Relaxed structures from a DFT study of interstitial H near the interface of amorphous Hf0.5Zr0.5O2 on amorphous SiO2

They can include metastable forms and reference structures, such as a clean host or a free molecule. Learned potentials proposed many of the starting structures, and made any amorphous part.

A periodic cell (HHf20O150Si35Zr20, net moment 1 μB), relaxed in r2SCAN:
226
Lattice="11 0 0 0 11 0 0 0 24.4819" pbc="T T T"
O 7.08 3.715 0.08
Si 8.035 2.396 0.201
Hf 8.037 7.346 0.16
Zr 3.291 10.758 0.263
O 0.779 8.693 0.462
O 1.233 3.297 0.563
O 7.058 1.274 0.926
Hf 4.329 7.588 0.94
O 9.341 2.812 1.102
Zr 10.63 4.668 1.167
O 6.245 7.98 1.229
O 1.578 0.287 1.288
Hf 10.801 10.305 1.253
O 9.082 8.755 1.365
O 8.714 5.873 1.524
Zr 7.308 10.114 1.478
O 3.996 0.866 1.899
O 9.108 0.181 2.001
O 3.377 9.244 1.951
Zr 2.265 2.147 2.101
O 0.65 5.956 2.31
O 4.244 3.346 2.492
O 3.458 6.69 2.52
Hf 5.713 1.939 2.705
O 0.265 9.149 2.947
O 5.888 10.8 2.939
O 0.271 1.656 3.025
O 7.426 2.995 3.003
Hf 9.303 1.932 3.148
O 9.858 4.154 3.233
Hf 7.918 4.968 3.267
Hf 1.714 7.698 3.283
O 7.574 9.112 3.275
O 1.759 3.636 3.442
Zr 9.393 8.279 3.4
Zr 3.758 10.48 3.564
Zr 3.946 5.001 3.697
O 5.97 5.44 3.663
O 2.595 1.051 3.99
O 8.376 6.676 4.331
O 8.237 0.605 4.378
Zr 0.391 5.08 4.358
O 10.991 7.206 4.473
O 5.357 1.685 4.635
O 2.763 8.795 4.586
O 2.222 6.038 4.678
Zr 6.771 10.065 4.879
Hf 1.127 2.054 5.007
O 10.009 2.382 5.241
O 9.249 9.104 5.317
O 4.767 10.151 5.254
O 3.845 3.869 5.399
O 7.724 4.442 5.458
O 6.212 8.141 5.506
O 0.304 0.214 5.61
Zr 6.566 6.161 5.702
O 4.514 6.262 5.683
O 1.223 3.916 5.884
O 10.181 5.406 5.999
Zr 9.231 0.448 6.129
Hf 4.198 8.355 6.21
Hf 4.429 2.149 6.334
Zr 9.842 7.372 6.296
Hf 2.734 5.186 6.648
O 2.405 1.631 6.667
O 7.352 10.662 6.747
Zr 9.213 3.712 6.78
Zr 0.966 10.133 7.118
O 8.362 1.894 7.231
O 8.056 6.733 7.157
O 0.514 8.089 7.204
O 2.894 9.714 7.33
O 3.177 7.023 7.542
O 4.898 0.534 7.555
O 5.833 2.896 7.588
O 9.934 10.35 7.76
O 3.376 3.718 8.03
O 5.136 8.715 7.985
O 10.939 2.919 8.129
O 1.231 5.519 8.075
Zr 6.769 1.009 8.258
O 5.824 5.685 8.297
Zr 1.816 2.233 8.597
O 1.086 0.328 8.733
O 8.526 4.122 8.796
Hf 1.661 7.396 8.872
Hf 7.789 6.065 9.041
Hf 4.019 10.353 8.998
Hf 5.024 3.978 9.244
Zr 10.766 4.615 9.313
O 9.753 6.495 9.341
Hf 4.872 7.368 9.439
O 3.432 1.328 9.563
O 8.45 1.039 9.725
O 3.167 8.522 9.707
O 0.42 8.881 9.735
O 6.041 10.485 9.689
Zr 10.198 10.71 9.756
O 6.909 7.582 9.931
O 3.735 5.797 10.008
O 6.051 2.3 10.052
O 1.42 3.519 10.372
Hf 8.048 2.823 10.599
O 6.834 4.748 10.606
O 1.069 6.26 10.586
O 9.056 9.247 10.729
O 9.852 3.675 11.033
Zr 10.414 7.634 11.037
O 10.934 0.926 11.086
O 4.019 3.645 11.099
Zr 7.053 9.398 11.074
O 5.081 8.316 11.378
O 3.843 10.585 11.353
Hf 4.176 1.666 11.481
Hf 2.573 5.051 11.523
H 6.614 5.082 11.485
Hf 0.291 2.608 11.968
O 8.952 6.61 12.061
Si 4.149 9.303 12.286
O 7.374 10.886 12.295
O 2.393 1.872 12.448
O 7.883 2.428 12.507
O 0.353 7.9 12.725
O 5.454 1.579 12.956
Si 7.016 1.211 13.141
O 1.02 4.338 13.07
O 3.474 5.898 13.081
O 7.255 8.211 13.108
O 2.92 8.678 13.132
Si 8.388 7.071 13.479
O 5.2 9.753 13.477
O 0.308 1.868 13.838
Si 1.84 1.409 13.939
O 1.977 10.841 14.119
Si 6.135 8.685 14.243
O 7.69 5.875 14.312
Si 0.058 7.613 14.277
O 9.629 4.162 14.357
Si 0.227 4.562 14.514
Si 4.296 6.047 14.455
O 5.326 7.322 14.499
O 9.453 7.811 14.46
Si 2.32 9.336 14.501
O 7.397 0.951 14.692
O 5.059 4.624 14.685
O 0.42 6.138 14.775
O 2.771 2.167 14.998
O 0.991 8.64 15.092
Si 8.395 4.748 15.255
O 6.994 9.409 15.409
O 3.424 9.308 15.683
O 7.205 3.797 15.842
O 3.441 6.29 15.831
O 0.69 3.864 15.894
Si 7.614 10.877 15.858
Si 5.587 3.917 16.054
O 4.923 2.466 16.367
O 9.165 10.922 16.355
Si 3.375 2.008 16.486
O 9.137 5.409 16.527
O 3.085 0.52 17.012
O 0.279 1.438 16.953
O 6.787 0.302 17.173
Si 0.871 2.952 17.209
Si 3.355 9.949 17.167
O 5.059 4.841 17.299
Si 4.183 6.219 17.281
O 2.474 2.931 17.472
O 5.285 7.382 17.521
Si 9.976 0.665 17.555
O 4.738 9.857 17.92
Si 8.904 5.715 18.087
O 2.34 9.085 18.079
O 7.572 6.544 18.266
Si 6.163 10.392 18.332
O 9.127 1.818 18.351
O 3.081 6.488 18.436
O 0.133 3.492 18.554
O 10.15 6.573 18.623
O 7.021 9.048 18.638
Si 6.419 7.541 18.668
O 10.343 10.571 18.694
O 8.687 4.348 18.911
Si 2.577 7.877 19.146
Si 9.675 3.112 19.175
O 5.996 0.273 19.651
O 1.192 7.578 19.849
Si 10.648 7.231 20.002
O 5.883 7.138 20.146
Si 9.898 10.213 20.215
O 3.612 8.366 20.308
O 9.87 8.608 20.363
O 8.433 10.777 20.585
Si 7.03 0.523 20.844
O 9.694 2.865 20.79
O 7.22 2.11 20.95
O 10.439 6.164 21.209
Si 4.715 7.561 21.188
O 10.956 10.919 21.226
Si 8.39 2.867 21.761
O 3.959 6.277 21.82
O 7.845 4.341 22.121
O 6.339 10.99 22.192
O 5.398 8.517 22.327
Si 0.459 0.335 22.697
O 1.029 1.871 22.705
O 1.053 7.493 22.667
O 5.23 4.223 22.788
Si 10.665 6.589 22.761
O 2.624 4.112 22.89
Si 3.905 5.143 22.993
O 1.75 10.273 23.022
Si 6.122 9.721 23.137
O 8.589 2.071 23.176
Si 6.718 4.638 23.259
O 9.437 7.459 23.282
Si 1.994 2.811 23.634
O 6.791 6.178 23.645
Si 1.617 8.663 23.595
O 10.797 5.347 23.804
O 10.442 0.018 23.88
O 7.498 9.321 23.897
O 3.194 8.595 23.979
O 3.116 1.803 24.242
O 3.952 5.917 24.407
O 5.256 10.232 24.432

A periodic cell (HHf20O150Si35Zr20, charge -1), relaxed in r2SCAN:
226
Lattice="11 0 0 0 11 0 0 0 24.4819" pbc="T T T"
O 7.053 3.675 0.114
Hf 8.039 7.334 0.129
Si 8.026 2.358 0.215
Zr 3.275 10.719 0.242
O 0.749 8.639 0.423
O 1.228 3.255 0.534
O 7.05 1.217 0.902
Hf 4.336 7.572 0.916
O 9.34 2.779 1.1
Zr 10.634 4.636 1.143
Hf 10.788 10.244 1.242
O 1.556 0.236 1.277
O 6.259 7.973 1.254
O 8.723 5.778 1.393
O 9.057 8.701 1.374
Zr 7.3 10.077 1.486
O 3.971 0.828 1.871
O 3.379 9.206 1.912
O 9.116 0.149 2
Zr 2.245 2.11 2.089
O 0.618 5.923 2.313
O 4.214 3.293 2.455
O 3.439 6.67 2.478
Hf 5.689 1.899 2.696
O 0.258 9.073 2.933
O 5.868 10.789 2.909
O 0.28 1.636 3.027
O 7.42 2.926 2.952
Hf 7.876 4.908 3.09
Hf 9.322 1.89 3.16
O 9.831 4.133 3.222
Hf 1.704 7.617 3.281
O 7.625 9.191 3.324
O 1.754 3.618 3.418
Zr 9.392 8.261 3.445
O 5.942 5.421 3.505
Zr 3.71 10.433 3.543
Zr 3.917 4.958 3.646
O 2.59 1.03 3.958
O 8.326 6.609 4.162
O 8.294 0.606 4.434
Zr 0.363 5.023 4.395
O 10.968 7.126 4.524
O 5.432 1.68 4.649
O 2.223 6 4.641
O 2.71 8.783 4.556
Zr 6.725 10.169 4.885
Hf 1.166 2.032 5.027
O 10.02 2.382 5.247
O 4.721 10.161 5.219
O 3.898 3.872 5.347
O 7.62 4.384 5.331
O 6.214 8.2 5.382
O 9.329 9.019 5.362
Zr 6.602 6.252 5.505
O 0.325 0.208 5.609
O 4.577 6.252 5.644
O 1.286 3.911 5.865
O 10.132 5.296 6.077
Zr 9.253 0.357 6.226
Hf 4.22 8.336 6.201
Hf 4.557 2.231 6.388
Zr 9.893 7.318 6.381
O 2.5 1.675 6.626
Zr 8.957 3.613 6.609
Hf 2.799 5.151 6.657
O 7.359 10.656 6.737
Zr 1.033 9.991 7.002
O 7.994 6.749 7.057
O 2.976 9.749 7.193
O 0.569 7.977 7.272
O 8.522 1.782 7.444
O 3.104 7.027 7.43
O 4.955 0.613 7.547
O 6.054 2.956 7.59
O 10.042 10.149 7.727
O 5.164 8.633 7.921
O 3.53 3.702 8.009
O -0.001 2.953 8.079
O 1.264 5.445 8.078
O 8.807 4.374 8.443
Zr 6.793 0.953 8.459
Zr 1.813 2.181 8.539
O 5.737 5.769 8.47
O 1.192 0.191 8.618
Hf 3.914 10.455 8.935
Hf 7.739 6.065 8.987
Hf 1.796 7.279 9.004
Hf 5.246 3.91 9.295
Zr 10.792 4.601 9.252
O 9.699 6.508 9.422
Hf 4.94 7.499 9.53
O 3.335 1.337 9.582
O 3.194 8.662 9.635
O 5.818 10.445 9.64
O 8.267 10.94 9.586
Zr 10.278 10.474 9.741
O 7.036 7.702 9.889
O 0.483 8.691 9.85
O 5.873 2.123 10.051
O 3.449 6.147 10.058
O 1.399 3.495 10.316
O 6.99 4.728 10.514
O 0.942 6.075 10.546
O 10.813 1.054 10.778
Zr 7.258 9.596 10.866
O 4.031 3.762 10.994
O 9.911 3.952 11.132
Zr 10.42 7.487 11.127
O 9.295 9.162 11.098
Hf 4.253 1.742 11.437
O 5.17 8.448 11.396
O 3.841 10.711 11.432
Hf 2.529 5.069 11.511
Hf 0.274 2.58 11.863
Hf 8.181 4.302 12.064
O 7.246 10.965 12.243
O 8.858 6.395 12.33
Si 4.243 9.424 12.298
O 2.372 1.982 12.388
O 7.99 2.442 12.55
O 0.64 7.485 12.684
O 5.476 1.779 12.974
Si 7.008 1.283 13.118
O 0.935 4.356 13.078
O 3.414 5.928 13.056
O 7.299 8.334 13.098
O 3.013 8.729 13.107
Si 8.429 7.294 13.633
O 5.203 9.865 13.56
O 0.26 1.773 13.696
H 7.289 4.527 13.773
Si 1.826 1.447 13.854
O 2.059 10.89 14.065
O 9.49 4.329 14.179
Si 0.208 7.593 14.217
O 9.675 8.146 14.194
Si 6.139 8.733 14.211
Si 4.238 6.128 14.412
O 5.302 7.366 14.4
Si 0.117 4.609 14.481
Si 2.43 9.395 14.465
O 7.377 0.953 14.667
O 4.949 4.693 14.71
O 7.836 6.42 14.836
O 0.286 6.154 14.921
O 2.665 2.229 14.972
O 1.12 8.642 15.007
Si 8.194 4.84 15.179
O 6.985 9.396 15.43
O 3.464 9.392 15.713
O 0.478 3.768 15.804
O 3.359 6.425 15.765
Si 7.546 10.888 15.845
O 7.048 3.931 15.973
Si 5.441 3.994 16.093
O 4.794 2.533 16.387
O 9.076 10.923 16.396
Si 3.25 2.072 16.466
O 9.127 5.128 16.54
O 2.997 0.585 17.017
O 0.18 1.422 16.989
O 6.663 0.321 17.125
Si 0.718 2.962 17.172
Si 4.056 6.316 17.231
Si 3.3 10.024 17.191
O 4.854 4.905 17.319
O 2.321 2.995 17.426
O 5.189 7.451 17.462
Si 9.88 0.658 17.594
Si 8.812 5.639 18.023
O 4.633 9.928 18.035
O 7.492 6.53 18.1
O 2.254 9.166 18.078
Si 6.106 10.415 18.321
O 9.026 1.806 18.395
O 2.953 6.573 18.38
O 10.994 3.528 18.515
O 10.031 6.538 18.593
Si 6.369 7.544 18.569
O 6.966 9.059 18.576
O 10.255 10.553 18.719
O 8.556 4.361 18.993
Si 2.472 7.94 19.128
Si 9.564 3.126 19.186
O 6.014 0.303 19.642
O 1.069 7.643 19.796
Si 10.544 7.207 19.958
O 5.825 7.14 20.052
Si 9.834 10.173 20.237
O 3.522 8.344 20.315
O 9.742 8.566 20.355
O 8.401 10.775 20.658
O 9.655 2.862 20.799
Si 6.999 0.531 20.871
O 7.178 2.118 20.998
Si 4.677 7.537 21.13
O 10.418 6.13 21.172
O 10.933 10.842 21.229
Si 8.367 2.866 21.788
O 3.966 6.231 21.776
O 7.837 4.339 22.175
O 6.272 10.977 22.195
O 5.388 8.482 22.268
O 1.047 7.461 22.621
Si 0.438 0.29 22.69
O 1.003 1.829 22.682
Si 10.668 6.543 22.724
O 5.215 4.188 22.804
O 2.615 4.072 22.86
Si 3.888 5.116 22.969
O 1.734 10.237 23.01
Si 6.098 9.679 23.111
O 8.581 2.053 23.187
Si 6.692 4.614 23.3
O 9.433 7.405 23.251
Si 1.982 2.768 23.603
Si 1.605 8.62 23.566
O 6.735 6.154 23.691
O 10.829 5.311 23.77
O 7.483 9.284 23.859
O 10.424 10.979 23.877
O 3.179 8.554 23.951
O 3.102 1.75 24.195
O 3.917 5.904 24.375
O 5.229 10.15 24.416

A periodic cell (HHf20O150Si35Zr20, charge +1), relaxed in r2SCAN:
226
Lattice="11 0 0 0 11 0 0 0 24.4819" pbc="T T T"
O 7.067 3.712 0.08
Hf 8.009 7.368 0.119
Si 8.013 2.384 0.185
Zr 3.272 10.75 0.267
O 0.768 8.662 0.473
O 1.187 3.304 0.568
O 7.045 1.266 0.931
Hf 4.302 7.579 0.945
O 9.322 2.805 1.088
Zr 10.601 4.677 1.157
O 6.22 7.996 1.225
O 1.547 0.258 1.321
Hf 10.779 10.264 1.255
O 9.042 8.73 1.389
O 8.676 5.859 1.46
Zr 7.285 10.113 1.489
O 3.962 0.865 1.902
O 3.383 9.249 1.934
O 9.1 0.169 2.006
Zr 2.232 2.143 2.087
O 0.598 5.948 2.342
O 4.207 3.331 2.482
O 3.392 6.697 2.521
Hf 5.679 1.934 2.712
O 5.842 10.808 2.941
O 0.249 1.682 3.042
O 7.391 2.997 2.972
O 0.217 9.102 2.975
Hf 9.28 1.933 3.114
Hf 7.838 4.979 3.14
O 9.791 4.174 3.236
Hf 1.653 7.649 3.314
O 7.555 9.151 3.314
O 1.749 3.654 3.442
Zr 9.344 8.264 3.434
O 5.902 5.461 3.585
Zr 3.694 10.471 3.554
Zr 3.875 4.987 3.657
O 2.569 1.065 3.978
O 8.295 6.634 4.285
O 8.216 0.623 4.38
Zr 0.337 5.036 4.402
O 10.907 7.138 4.527
O 2.713 8.794 4.587
O 5.392 1.707 4.668
O 2.163 6.027 4.69
Zr 6.692 10.136 4.875
Hf 1.128 2.047 5.015
O 9.985 2.403 5.227
O 4.689 10.202 5.265
O 3.897 3.908 5.398
O 7.566 4.399 5.394
O 9.251 9.074 5.362
O 6.151 8.202 5.475
Zr 6.501 6.232 5.609
O 4.461 6.327 5.636
O 0.3 0.22 5.653
O 1.263 3.908 5.886
Zr 9.224 0.39 6.112
O 10.135 5.317 6.13
Hf 4.147 8.396 6.208
Hf 4.484 2.207 6.374
Zr 9.806 7.337 6.359
O 2.457 1.648 6.645
Zr 8.955 3.661 6.586
Hf 2.767 5.193 6.647
O 7.313 10.667 6.744
O 7.972 6.714 7.09
O 8.396 1.84 7.236
O 0.508 8.051 7.214
Zr 0.912 10.1 7.164
O 2.848 9.74 7.37
O 4.889 0.582 7.6
O 3.178 7.039 7.555
O 5.939 2.91 7.652
O 9.876 10.319 7.782
O 3.436 3.713 8.013
O 5.105 8.757 7.979
O 0.024 3 8.132
O 1.259 5.511 8.092
Zr 6.781 0.979 8.299
O 5.746 5.751 8.257
Zr 1.858 2.236 8.535
O 8.755 4.224 8.569
O 1.002 0.39 8.709
Hf 1.671 7.412 8.886
Hf 7.733 6.03 9.014
Hf 4.015 10.361 9.021
O 9.745 6.532 9.24
Hf 5.11 3.998 9.309
Zr 10.784 4.632 9.262
Hf 4.868 7.378 9.409
O 3.369 1.307 9.605
O 8.443 1.116 9.736
O 3.161 8.546 9.725
O 0.416 8.908 9.707
O 6.054 10.464 9.693
Zr 10.159 10.776 9.764
O 6.912 7.61 9.878
O 3.67 5.85 10.049
O 5.97 2.217 10.139
O 6.868 4.628 10.303
O 1.414 3.567 10.386
Hf 7.99 2.914 10.645
O 1.004 6.237 10.556
O 9.047 9.29 10.732
O 9.857 3.708 10.983
Zr 10.351 7.654 10.967
O 10.934 0.942 11.13
O 4.022 3.693 11.143
Zr 7.039 9.376 11.083
Hf 2.458 5.005 11.431
O 5.089 8.301 11.386
O 3.891 10.592 11.397
Hf 4.219 1.677 11.482
Hf 0.271 2.616 11.996
O 8.905 6.588 11.965
Si 4.168 9.285 12.306
O 7.34 10.869 12.323
O 2.395 1.937 12.429
O 7.897 2.421 12.518
H 4.557 5.211 12.711
O 0.339 7.819 12.651
O 5.456 1.597 13.002
O 1.096 4.389 13.081
O 3.856 5.783 13.09
O 7.24 8.161 13.1
O 2.922 8.62 13.111
Si 7.018 1.208 13.163
Si 8.361 6.987 13.409
O 5.198 9.707 13.527
Si 1.894 1.439 13.924
O 0.358 1.917 13.872
O 2.034 10.859 14.014
Si 0.043 7.597 14.212
O 7.698 5.777 14.254
Si 6.21 8.709 14.279
O 9.709 4.174 14.375
O 9.436 7.715 14.389
Si 2.28 9.347 14.439
Si 0.301 4.59 14.548
Si 4.489 6.047 14.646
O 7.431 0.983 14.713
O 5.438 7.346 14.681
O 5.195 4.605 14.81
O 0.506 6.17 14.783
O 2.851 2.147 14.998
O 0.904 8.715 14.984
Si 8.451 4.741 15.265
O 7.114 9.445 15.391
O 3.348 9.27 15.637
O 7.307 3.776 15.941
O 0.775 3.899 15.925
O 3.502 6.231 15.909
Si 7.737 10.905 15.859
Si 5.692 3.854 16.177
O 9.307 10.968 16.281
O 5.002 2.404 16.41
Si 3.436 1.974 16.497
O 9.179 5.486 16.495
O 3.101 0.492 17.016
O 0.381 1.458 16.963
Si 3.409 9.92 17.112
O 7.003 0.276 17.243
Si 0.958 2.97 17.236
O 5.099 4.771 17.4
Si 4.194 6.134 17.406
Si 10.064 0.686 17.535
O 2.565 2.935 17.473
O 4.895 9.85 17.629
O 5.261 7.315 17.672
Si 8.963 5.746 18.07
O 2.472 9.055 18.094
O 9.21 1.843 18.316
O 7.607 6.532 18.279
Si 6.227 10.358 18.301
O 3.04 6.408 18.5
O 0.22 3.496 18.587
O 10.206 6.611 18.602
O 7.013 9.004 18.72
O 10.379 10.579 18.679
Si 6.45 7.488 18.763
O 8.77 4.365 18.869
Si 9.738 3.123 19.169
Si 2.622 7.852 19.175
O 5.942 0.236 19.61
O 1.215 7.654 19.873
Si 10.673 7.265 19.995
O 5.96 7.06 20.249
Si 9.889 10.228 20.19
O 3.699 8.327 20.3
O 9.861 8.623 20.346
O 8.412 10.792 20.508
Si 6.998 0.514 20.789
O 9.681 2.866 20.781
O 7.196 2.101 20.903
O 10.45 6.182 21.188
Si 4.755 7.522 21.236
O 10.919 10.926 21.236
Si 8.359 2.853 21.732
O 3.947 6.267 21.856
O 7.81 4.324 22.104
O 6.333 10.975 22.149
O 5.404 8.5 22.371
Si 0.427 0.326 22.707
O 0.99 1.864 22.718
Si 10.654 6.594 22.747
O 1.044 7.493 22.666
O 5.204 4.2 22.807
O 2.594 4.105 22.901
Si 3.882 5.123 23.018
O 1.724 10.268 23.037
Si 6.112 9.742 23.135
O 8.549 2.057 23.154
Si 6.697 4.626 23.253
O 9.422 7.468 23.258
Si 1.95 2.811 23.641
O 6.769 6.169 23.636
Si 1.605 8.654 23.601
O 10.78 5.359 23.799
O 7.488 9.35 23.907
O 10.416 10.998 23.896
O 3.183 8.589 23.98
O 3.061 1.808 24.279
O 3.931 5.892 24.436
O 5.238 10.275 24.411

A periodic cell (HHf20O150Si35Zr20, charge +1), relaxed in r2SCAN:
226
Lattice="11 0 0 0 11 0 0 0 24.4819" pbc="T T T"
O 7.073 3.731 0.075
Hf 8.023 7.376 0.131
Si 8.017 2.406 0.195
Zr 3.293 10.765 0.268
O 0.783 8.688 0.487
O 1.206 3.314 0.568
O 7.051 1.29 0.943
Hf 4.317 7.59 0.943
O 9.324 2.828 1.102
Zr 10.621 4.678 1.172
O 6.233 8 1.223
O 1.576 0.273 1.319
Hf 10.796 10.297 1.272
O 9.061 8.758 1.377
O 8.689 5.903 1.518
Zr 7.291 10.127 1.482
O 3.987 0.882 1.908
O 3.396 9.26 1.939
O 9.097 0.183 2.004
Zr 2.249 2.15 2.088
O 0.63 5.95 2.339
O 4.223 3.353 2.505
O 3.418 6.706 2.522
Hf 5.692 1.952 2.739
O 0.248 1.659 3.027
O 7.401 3.024 2.999
O 0.226 9.12 2.976
O 5.86 10.817 2.956
Hf 9.283 1.942 3.118
Hf 7.869 5.002 3.2
O 9.813 4.18 3.25
Hf 1.667 7.665 3.301
O 7.552 9.13 3.292
Zr 9.352 8.263 3.406
O 1.73 3.635 3.452
O 5.935 5.476 3.644
Zr 3.719 10.48 3.556
Zr 3.918 5.017 3.678
O 2.575 1.061 3.973
O 8.21 0.628 4.374
Zr 0.363 5.046 4.403
O 8.335 6.65 4.353
O 10.931 7.155 4.502
O 2.731 8.796 4.584
O 5.378 1.721 4.687
O 2.184 6.035 4.689
Zr 6.716 10.104 4.871
Hf 1.139 2.049 5.005
O 10.002 2.393 5.227
O 9.242 9.105 5.326
O 4.715 10.185 5.266
O 3.903 3.914 5.406
O 7.612 4.41 5.453
O 6.167 8.177 5.494
O 0.309 0.216 5.649
Zr 6.515 6.212 5.699
O 4.465 6.323 5.651
O 1.275 3.91 5.892
Zr 9.23 0.393 6.096
O 10.165 5.341 6.125
Hf 4.15 8.384 6.196
Zr 9.809 7.359 6.314
Hf 4.48 2.223 6.401
O 2.455 1.652 6.647
Zr 9.03 3.66 6.626
Hf 2.772 5.198 6.651
O 7.316 10.67 6.741
O 8.02 6.755 7.128
O 8.404 1.845 7.229
O 0.496 8.068 7.206
Zr 0.903 10.12 7.178
O 2.84 9.726 7.381
O 4.887 0.578 7.601
O 3.183 7.04 7.563
O 5.936 2.898 7.702
O 9.866 10.323 7.775
O 3.443 3.711 8.009
O 5.11 8.752 7.969
O 0.008 3.047 8.108
O 1.263 5.526 8.101
O 5.798 5.764 8.206
Zr 6.794 0.97 8.284
Zr 1.827 2.279 8.525
O 8.777 4.234 8.597
O 0.969 0.438 8.702
Hf 1.664 7.432 8.874
Hf 7.776 6.038 9.027
Hf 4.038 10.325 8.992
Hf 5.102 4.037 9.334
Zr 10.824 4.656 9.314
O 9.772 6.524 9.328
Hf 4.891 7.369 9.411
O 3.339 1.282 9.592
O 8.429 1.145 9.735
O 3.181 8.519 9.735
O 0.422 8.94 9.703
O 6.08 10.441 9.662
Zr 10.15 10.785 9.767
O 6.928 7.612 9.886
O 3.794 5.788 10.029
O 5.94 2.202 10.21
O 6.871 4.628 10.291
O 1.409 3.566 10.372
Hf 7.988 2.931 10.649
O 1.08 6.286 10.58
O 9.056 9.311 10.772
O 9.842 3.7 11.005
Zr 10.409 7.68 11.017
O 10.897 0.931 11.145
O 3.982 3.639 11.123
Zr 7.045 9.361 11.073
Hf 4.189 1.659 11.361
O 5.107 8.303 11.391
O 3.936 10.59 11.382
Hf 2.587 5.088 11.546
Hf 0.307 2.635 11.954
O 8.949 6.644 12.017
O 7.204 10.969 12.24
Si 4.182 9.287 12.307
O 2.415 1.861 12.413
O 7.828 2.487 12.553
O 0.367 7.876 12.704
O 1.038 4.357 13.061
O 3.489 5.904 13.111
O 7.269 8.235 13.114
O 2.924 8.678 13.114
Si 7.072 1.227 13.197
O 5.418 1.646 13.193
Si 8.39 7.065 13.449
O 5.203 9.74 13.525
O 0.347 1.912 13.836
Si 1.863 1.403 13.901
H 5.021 1.933 14.032
O 1.954 10.834 14.086
O 7.708 5.868 14.29
Si 0.064 7.601 14.258
Si 6.158 8.675 14.272
O 9.651 4.16 14.36
O 9.46 7.8 14.43
Si 0.249 4.56 14.515
Si 4.323 6.042 14.479
O 5.361 7.309 14.53
Si 2.308 9.334 14.48
O 7.467 0.923 14.717
O 5.077 4.609 14.705
O 0.436 6.135 14.778
O 2.875 2.112 14.939
O 0.983 8.639 15.071
Si 8.42 4.766 15.251
O 7.036 9.396 15.428
O 3.411 9.312 15.66
O 7.235 3.807 15.851
O 0.725 3.852 15.885
O 3.472 6.277 15.856
Si 7.684 10.84 15.895
Si 5.622 3.927 16.082
O 4.971 2.442 16.303
O 9.237 10.896 16.36
Si 3.412 1.992 16.466
O 9.153 5.443 16.516
O 3.117 0.517 17.012
O 0.337 1.427 16.952
Si 3.379 9.939 17.149
O 6.864 0.287 17.201
Si 0.91 2.949 17.206
O 5.063 4.808 17.332
Si 4.196 6.199 17.314
O 2.523 2.939 17.427
Si 10.039 0.652 17.565
O 5.31 7.346 17.56
O 4.794 9.841 17.834
Si 8.941 5.718 18.087
O 2.379 9.082 18.078
O 9.182 1.808 18.344
O 7.605 6.53 18.307
Si 6.19 10.371 18.335
O 3.086 6.477 18.457
O 0.187 3.478 18.561
O 10.191 6.571 18.622
Si 6.444 7.516 18.708
O 7.034 9.028 18.668
O 10.394 10.565 18.711
O 8.736 4.335 18.885
Si 9.719 3.104 19.175
Si 2.598 7.879 19.156
O 5.983 0.258 19.645
O 1.211 7.607 19.864
Si 10.668 7.236 20.005
O 5.906 7.118 20.185
Si 9.907 10.209 20.221
O 3.646 8.374 20.302
O 9.871 8.603 20.363
O 8.434 10.777 20.553
Si 7.034 0.526 20.825
O 9.708 2.867 20.791
O 7.232 2.112 20.92
O 10.457 6.168 21.212
Si 4.727 7.565 21.206
O 10.942 10.913 21.254
Si 8.39 2.869 21.749
O 3.949 6.297 21.841
O 7.84 4.341 22.109
O 6.351 0.006 22.183
O 5.402 8.532 22.34
Si 0.45 0.34 22.718
O 1.015 1.877 22.717
O 1.053 7.506 22.68
O 5.222 4.231 22.782
Si 10.665 6.604 22.763
O 2.613 4.123 22.899
Si 3.898 5.149 23.001
O 1.745 10.283 23.049
Si 6.122 9.748 23.135
O 8.573 2.076 23.171
Si 6.713 4.646 23.245
O 9.436 7.482 23.27
Si 1.974 2.826 23.64
O 6.79 6.187 23.632
Si 1.617 8.669 23.613
O 10.784 5.372 23.821
O 10.438 0.024 23.91
O 7.497 9.348 23.902
O 3.197 8.602 23.984
O 3.085 1.824 24.279
O 3.951 5.911 24.423
O 5.258 10.27 24.426
